Relaxed crystal structures

NaBaScSi2O7 (P21/m), relaxed in r2SCAN:
{"group": "P2_1/m", "cell": {"a": 6.84, "b": 5.637, "c": 8.822, "beta": 109.45}, "sites": [["Na", "2e", 0.2285, 0.25, 0.0042], ["Ba", "2e", 0.206, 0.25, 0.5343], ["Sc", "2e", 0.8001, 0.25, 0.7335], ["Si", "2e", 0.5522, 0.25, 0.3193], ["Si", "2e", 0.8584, 0.25, 0.1562], ["O", "2e", 0.6129, 0.25, 0.1515], ["O", "2e", 0.763, 0.25, 0.4752], ["O", "2e", 0.8645, 0.25, 0.9757], ["O", "4f", 0.036, 0.5092, 0.7489], ["O", "4f", 0.4183, 0.0139, 0.3146]]}
